Relaxed surfaces of HfAu8 (P-31m)

Miller indices refer to the conventional cell with roughly a = 5.0 Å, c = 7.1 Å. A slab's termination, or an adsorbate's site, needn't be the most stable one. Unless it was free, the lattice is the bulk crystal's, which may come from another functional.

A (0001) slab (16 Au and 2 Hf atoms), relaxed in r2SCAN:
18
Lattice="5.0451 0 0 -2.5226 4.3692 0 0 0 27.0815" pbc="T T F"
Au 3.404 0 7.523
Au 0.821 1.421 7.523
Au -1.702 2.948 7.523
Hf 0 0 9.846
Au 2.523 1.456 9.985
Au 0 2.913 9.985
Au 1.646 0 12.33
Au -0.823 1.425 12.33
Au 1.7 2.944 12.33
Au 3.399 0 14.751
Au 0.823 1.425 14.751
Au -1.7 2.944 14.751
Au 2.523 1.456 17.096
Au 0 2.913 17.096
Hf 0 0 17.236
Au 1.641 0 19.559
Au -0.821 1.421 19.559
Au 1.702 2.948 19.559

A (10-13) slab (40 Au and 5 Hf atoms), relaxed in r2SCAN with the first 21 atoms held:
45
Lattice="5.0451 0 0 2.5226 14.9885 0 0 0 27.6845" pbc="T T F"
Au 1.695 2.124 11.708
Au 5.872 7.137 11.738
Au 5.045 12.146 11.712
Au 4.177 0.872 12.403
Au 3.391 5.884 12.433
Hf 2.523 10.872 12.418
Au 0.827 4.631 13.128
Au 5.045 9.599 13.124
Au 4.218 14.607 13.098
Au 2.523 8.325 13.831
Au 6.741 13.292 13.827
Au 3.35 3.316 13.857
Hf 5.045 7.051 14.537
Au 4.177 12.039 14.522
Au 0.868 2.063 14.552
Au 3.35 0.81 15.247
Au 2.523 5.778 15.243
Au 6.741 10.786 15.217
Au 5.045 4.504 15.95
Au 4.218 9.471 15.946
Au 3.35 14.484 15.976
Au 5.911 14.759 7.786
Au 3.433 13.474 8.337
Au 5.873 12.202 8.923
Au 2.648 2.223 9.03
Au 5.151 1.019 9.589
Au 3.334 10.892 9.638
Au 5.944 9.677 10.328
Hf 5.066 14.687 10.323
Au 1.791 4.647 10.442
Au 4.31 3.534 10.949
Au 3.345 8.45 10.984
Au 2.528 13.42 11.085
Hf 2.496 3.246 16.679
Au 1.658 8.252 16.712
Hf 5.869 13.263 16.663
Au 4.242 7.029 17.321
Au 4.952 1.99 17.429
Au 3.353 12.024 17.479
Au 5.848 10.821 17.891
Au 2.401 0.706 18.137
Au 1.704 5.771 18.08
Au 7.322 14.392 18.64
Au 4.115 4.499 18.698
Au 1.655 3.236 19.239
